Relaxed structures from a DFT study of Ti at the (10-13)[1-210] symmetric tilt grain boundary in hcp Ru

They can include metastable forms and reference structures, such as a clean host or a free molecule. Learned potentials proposed many of the starting structures, and made any amorphous part.

A slab (Ru131Ti), relaxed in r2SCAN with the first 18 atoms held:
132
Lattice="8.1123 0 0 4.0562 8.2173 0 0 0 38.53" pbc="T T F"
Ru 3.381 5.483 18.54
Ru 6.085 5.483 18.54
Ru 8.789 5.483 18.54
Ru 2.029 1.065 18.611
Ru 4.733 1.065 18.611
Ru 7.437 1.065 18.611
Ru 2.029 3.547 19.868
Ru 4.733 3.547 19.868
Ru 7.437 3.547 19.868
Ru 4.733 7.319 19.875
Ru 7.437 7.319 19.875
Ru 10.141 7.319 19.875
Ru 2.029 1.07 21.126
Ru 4.733 1.07 21.126
Ru 7.437 1.07 21.126
Ru 3.381 5.483 21.204
Ru 6.085 5.483 21.204
Ru 8.789 5.483 21.204
Ru 2.024 0.898 6.478
Ru 4.743 0.897 6.478
Ru 7.439 0.879 6.501
Ti 7.439 4.828 6.644
Ru 4.718 4.645 6.688
Ru 10.16 4.647 6.688
Ru 4.746 7.144 7.517
Ru 10.132 7.145 7.517
Ru 7.439 7.218 7.547
Ru 3.383 2.706 7.73
Ru 6.1 2.699 7.729
Ru 8.778 2.699 7.73
Ru 3.382 5.122 8.796
Ru 6.101 5.125 8.787
Ru 8.775 5.125 8.787
Ru 7.439 0.634 8.983
Ru 2.007 0.663 8.987
Ru 4.758 0.662 8.987
Ru 2.025 3.125 9.996
Ru 4.739 3.125 9.996
Ru 7.438 3.115 9.975
Ru 4.736 6.903 10.194
Ru 7.438 6.896 10.177
Ru 10.142 6.903 10.194
Ru 0.677 1.115 11.208
Ru 3.382 1.117 11.206
Ru 6.088 1.114 11.207
Ru 3.382 4.871 11.403
Ru 6.094 4.88 11.421
Ru 8.782 4.88 11.421
Ru 6.086 7.319 12.408
Ru 8.79 7.32 12.408
Ru 11.495 7.312 12.41
Ru 2.028 2.889 12.63
Ru 4.733 2.889 12.63
Ru 7.437 2.89 12.63
Ru 7.438 5.332 13.643
Ru 4.732 5.335 13.651
Ru 10.145 5.335 13.652
Ru 0.677 0.889 13.832
Ru 3.382 0.884 13.821
Ru 6.086 0.889 13.832
Ru 3.381 3.334 14.87
Ru 6.085 3.333 14.87
Ru 8.791 3.333 14.869
Ru 6.085 7.1 15.048
Ru 8.788 7.1 15.048
Ru 11.493 7.102 15.047
Ru 2.031 1.338 16.023
Ru 4.732 1.338 16.023
Ru 7.438 1.337 16.024
Ru 4.733 5.096 16.297
Ru 7.437 5.095 16.295
Ru 10.14 5.096 16.297
Ru 4.733 7.536 17.251
Ru 7.437 7.535 17.25
Ru 10.142 7.536 17.251
Ru 8.789 3.081 17.55
Ru 3.38 3.081 17.551
Ru 6.083 3.081 17.55
Ru 3.379 3.079 22.2
Ru 6.084 3.078 22.199
Ru 8.788 3.078 22.199
Ru 4.733 7.538 22.493
Ru 7.437 7.538 22.493
Ru 10.141 7.538 22.493
Ru 4.733 5.104 23.446
Ru 7.437 5.104 23.445
Ru 10.141 5.104 23.446
Ru 2.029 1.346 23.711
Ru 4.733 1.346 23.711
Ru 7.437 1.346 23.711
Ru 6.085 7.109 24.688
Ru 8.789 7.109 24.688
Ru 11.494 7.109 24.688
Ru 3.381 3.345 24.87
Ru 6.085 3.345 24.869
Ru 8.79 3.345 24.869
Ru 0.677 0.888 25.909
Ru 3.381 0.888 25.909
Ru 6.085 0.888 25.909
Ru 4.734 5.324 26.107
Ru 7.438 5.324 26.107
Ru 10.142 5.324 26.107
Ru 2.029 2.881 27.116
Ru 4.733 2.881 27.115
Ru 7.437 2.881 27.115
Ru 6.086 7.331 27.327
Ru 8.79 7.331 27.327
Ru 11.494 7.331 27.326
Ru 3.382 4.897 28.337
Ru 6.086 4.897 28.337
Ru 8.79 4.897 28.337
Ru 0.677 1.12 28.54
Ru 3.381 1.119 28.54
Ru 6.085 1.119 28.54
Ru 4.734 6.871 29.543
Ru 7.438 6.871 29.543
Ru 10.142 6.871 29.543
Ru 2.03 3.127 29.729
Ru 4.734 3.127 29.729
Ru 7.438 3.127 29.729
Ru 2.031 0.725 30.813
Ru 4.735 0.725 30.813
Ru 7.439 0.725 30.813
Ru 3.382 5.175 30.998
Ru 6.086 5.175 30.998
Ru 8.79 5.176 30.998
Ru 3.381 2.684 31.824
Ru 6.086 2.684 31.824
Ru 8.79 2.684 31.824
Ru 4.735 7.115 32.036
Ru 7.439 7.115 32.036
Ru 10.143 7.115 32.036

A slab (Ru131Ti), relaxed in r2SCAN with the first 18 atoms held:
132
Lattice="8.1123 0 0 4.0562 8.2173 0 0 0 38.53" pbc="T T F"
Ru 3.381 5.483 18.54
Ru 6.085 5.483 18.54
Ru 8.789 5.483 18.54
Ru 2.029 1.065 18.611
Ru 4.733 1.065 18.611
Ru 7.437 1.065 18.611
Ru 2.029 3.547 19.868
Ru 4.733 3.547 19.868
Ru 7.437 3.547 19.868
Ru 4.733 7.319 19.875
Ru 7.437 7.319 19.875
Ru 10.141 7.319 19.875
Ru 2.029 1.07 21.126
Ru 4.733 1.07 21.126
Ru 7.437 1.07 21.126
Ru 3.381 5.483 21.204
Ru 6.085 5.483 21.204
Ru 8.789 5.483 21.204
Ru 2.034 0.895 6.488
Ru 4.736 0.909 6.485
Ru 7.439 0.895 6.489
Ru 4.736 4.685 6.692
Ru 7.452 4.711 6.706
Ru 10.13 4.716 6.707
Ru 4.736 7.16 7.521
Ru 7.443 7.183 7.495
Ru 10.141 7.184 7.494
Ru 3.381 2.728 7.72
Ru 6.091 2.728 7.721
Ru 8.793 2.713 7.679
Ru 3.403 5.117 8.793
Ru 6.068 5.117 8.792
Ti 8.791 5.125 8.763
Ru 2.03 0.645 8.974
Ru 4.735 0.637 8.983
Ru 7.441 0.646 8.975
Ru 2.038 3.109 9.989
Ru 4.734 3.12 9.99
Ru 7.431 3.108 9.99
Ru 4.736 6.902 10.193
Ru 7.439 6.909 10.195
Ru 10.145 6.908 10.195
Ru 0.679 1.126 11.204
Ru 3.381 1.122 11.212
Ru 6.09 1.122 11.212
Ru 3.376 4.873 11.401
Ru 6.094 4.873 11.401
Ru 8.791 4.883 11.432
Ru 6.087 7.312 12.418
Ru 8.791 7.314 12.385
Ru 11.495 7.312 12.417
Ru 2.028 2.894 12.636
Ru 4.734 2.885 12.627
Ru 7.44 2.894 12.637
Ru 4.735 5.334 13.646
Ru 7.431 5.336 13.653
Ru 10.151 5.336 13.653
Ru 0.678 0.894 13.835
Ru 3.384 0.887 13.832
Ru 6.084 0.887 13.832
Ru 3.384 3.333 14.871
Ru 6.084 3.333 14.871
Ru 8.79 3.334 14.87
Ru 6.085 7.098 15.043
Ru 8.789 7.103 15.042
Ru 11.494 7.098 15.043
Ru 2.03 1.337 16.026
Ru 4.734 1.331 16.018
Ru 7.438 1.337 16.026
Ru 4.733 5.094 16.298
Ru 7.437 5.094 16.299
Ru 10.142 5.094 16.299
Ru 4.733 7.536 17.25
Ru 7.437 7.536 17.25
Ru 10.142 7.536 17.25
Ru 3.381 3.082 17.554
Ru 6.083 3.082 17.553
Ru 8.788 3.082 17.552
Ru 3.379 3.078 22.2
Ru 6.084 3.078 22.2
Ru 8.788 3.079 22.198
Ru 4.733 7.538 22.492
Ru 7.437 7.538 22.492
Ru 10.141 7.538 22.492
Ru 4.733 5.104 23.445
Ru 7.437 5.104 23.445
Ru 10.141 5.104 23.445
Ru 2.029 1.345 23.71
Ru 4.733 1.346 23.71
Ru 7.437 1.346 23.71
Ru 6.085 7.109 24.687
Ru 8.79 7.109 24.687
Ru 11.494 7.109 24.687
Ru 3.382 3.345 24.869
Ru 6.086 3.345 24.869
Ru 8.79 3.345 24.869
Ru 0.676 0.888 25.908
Ru 3.381 0.888 25.908
Ru 6.085 0.888 25.908
Ru 4.734 5.324 26.106
Ru 7.438 5.323 26.106
Ru 10.142 5.323 26.106
Ru 2.029 2.881 27.114
Ru 4.733 2.881 27.114
Ru 7.437 2.881 27.114
Ru 6.086 7.331 27.325
Ru 8.79 7.331 27.325
Ru 11.494 7.331 27.325
Ru 3.382 4.896 28.335
Ru 6.086 4.896 28.335
Ru 8.79 4.896 28.335
Ru 0.677 1.119 28.539
Ru 3.381 1.119 28.538
Ru 6.085 1.119 28.538
Ru 4.734 6.871 29.541
Ru 7.438 6.871 29.541
Ru 10.142 6.871 29.541
Ru 2.03 3.127 29.726
Ru 4.734 3.127 29.726
Ru 7.438 3.127 29.726
Ru 2.031 0.725 30.811
Ru 4.735 0.725 30.811
Ru 7.439 0.725 30.811
Ru 3.382 5.175 30.995
Ru 6.086 5.175 30.995
Ru 8.79 5.175 30.995
Ru 3.382 2.684 31.821
Ru 6.086 2.684 31.821
Ru 8.79 2.683 31.821
Ru 4.735 7.114 32.034
Ru 7.439 7.114 32.034
Ru 10.143 7.114 32.034

A slab (Ru131Ti), relaxed in r2SCAN with the first 18 atoms held:
132
Lattice="8.1123 0 0 4.0562 8.2173 0 0 0 38.53" pbc="T T F"
Ru 3.381 5.483 18.54
Ru 6.085 5.483 18.54
Ru 8.789 5.483 18.54
Ru 2.029 1.065 18.611
Ru 4.733 1.065 18.611
Ru 7.437 1.065 18.611
Ru 2.029 3.547 19.868
Ru 4.733 3.547 19.868
Ru 7.437 3.547 19.868
Ru 4.733 7.319 19.875
Ru 7.437 7.319 19.875
Ru 10.141 7.319 19.875
Ru 2.029 1.07 21.126
Ru 4.733 1.07 21.126
Ru 7.437 1.07 21.126
Ru 3.381 5.483 21.204
Ru 6.085 5.483 21.204
Ru 8.789 5.483 21.204
Ru 2.032 0.894 6.494
Ru 4.736 0.894 6.494
Ru 7.44 0.894 6.494
Ru 4.734 4.677 6.703
Ru 7.438 4.677 6.703
Ru 10.142 4.677 6.703
Ru 4.734 7.171 7.528
Ru 7.438 7.17 7.528
Ru 10.142 7.17 7.528
Ru 3.383 2.72 7.716
Ru 6.088 2.72 7.716
Ru 8.792 2.72 7.716
Ru 3.382 5.123 8.795
Ru 6.086 5.123 8.795
Ru 8.79 5.123 8.795
Ru 2.03 0.651 8.986
Ru 4.734 0.651 8.986
Ru 7.438 0.651 8.986
Ru 2.029 3.118 9.994
Ru 4.733 3.118 9.994
Ru 7.437 3.118 9.994
Ru 4.734 6.897 10.191
Ru 7.438 6.897 10.191
Ru 10.142 6.897 10.191
Ru 0.678 1.117 11.207
Ru 3.382 1.117 11.207
Ru 6.086 1.117 11.207
Ru 3.381 4.874 11.407
Ru 6.085 4.874 11.407
Ru 8.789 4.874 11.407
Ru 6.086 7.313 12.406
Ru 8.79 7.313 12.406
Ru 11.494 7.313 12.406
Ru 2.029 2.89 12.632
Ru 4.733 2.89 12.632
Ru 7.437 2.889 12.632
Ru 4.734 5.336 13.649
Ru 7.438 5.336 13.649
Ru 10.142 5.336 13.649
Ru 0.677 0.889 13.834
Ru 3.382 0.889 13.834
Ru 6.086 0.889 13.835
Ru 3.381 3.334 14.869
Ru 6.086 3.334 14.869
Ru 8.79 3.334 14.869
Ru 6.084 7.102 15.047
Ru 8.788 7.102 15.046
Ru 11.493 7.102 15.046
Ru 2.029 1.336 16.025
Ru 4.734 1.336 16.025
Ru 7.437 1.336 16.025
Ru 4.732 5.094 16.297
Ru 7.437 5.094 16.297
Ru 10.141 5.094 16.297
Ru 4.733 7.535 17.251
Ru 7.437 7.535 17.251
Ru 10.141 7.535 17.251
Ru 3.38 3.081 17.549
Ru 6.084 3.081 17.55
Ru 8.787 3.081 17.549
Ru 3.378 3.078 22.197
Ru 6.083 3.079 22.197
Ru 8.788 3.078 22.197
Ru 4.733 7.538 22.493
Ru 7.437 7.538 22.493
Ru 10.141 7.537 22.49
Ru 4.732 5.103 23.445
Ru 7.438 5.103 23.446
Ru 10.141 5.098 23.453
Ru 2.029 1.342 23.717
Ru 4.735 1.345 23.708
Ru 7.435 1.345 23.708
Ru 6.085 7.108 24.691
Ru 8.79 7.107 24.687
Ru 11.492 7.107 24.688
Ru 3.382 3.341 24.876
Ru 6.086 3.346 24.864
Ru 8.79 3.341 24.876
Ru 0.676 0.889 25.902
Ru 3.381 0.889 25.901
Ru 6.085 0.893 25.908
Ru 4.732 5.324 26.11
Ru 7.44 5.324 26.11
Ru 10.142 5.324 26.103
Ru 2.029 2.877 27.13
Ru 4.735 2.891 27.109
Ru 7.437 2.891 27.109
Ru 6.086 7.339 27.327
Ru 8.792 7.332 27.326
Ru 11.492 7.332 27.326
Ru 3.387 4.893 28.339
Ru 6.086 4.894 28.335
Ru 8.785 4.894 28.34
Ru 0.672 1.12 28.532
Ru 3.387 1.121 28.532
Ru 6.086 1.123 28.544
Ru 4.738 6.864 29.541
Ru 7.433 6.865 29.542
Ru 10.142 6.871 29.557
Ru 2.03 3.133 29.718
Ru 4.721 3.116 29.74
Ru 7.452 3.116 29.74
Ti 2.03 0.666 30.832
Ru 4.768 0.736 30.824
Ru 7.406 0.735 30.824
Ru 3.382 5.164 30.986
Ru 6.087 5.178 30.981
Ru 8.791 5.164 30.987
Ru 3.337 2.682 31.84
Ru 6.086 2.698 31.845
Ru 8.836 2.682 31.841
Ru 4.736 7.098 32.05
Ru 10.143 7.122 32.045
Ru 7.436 7.099 32.05
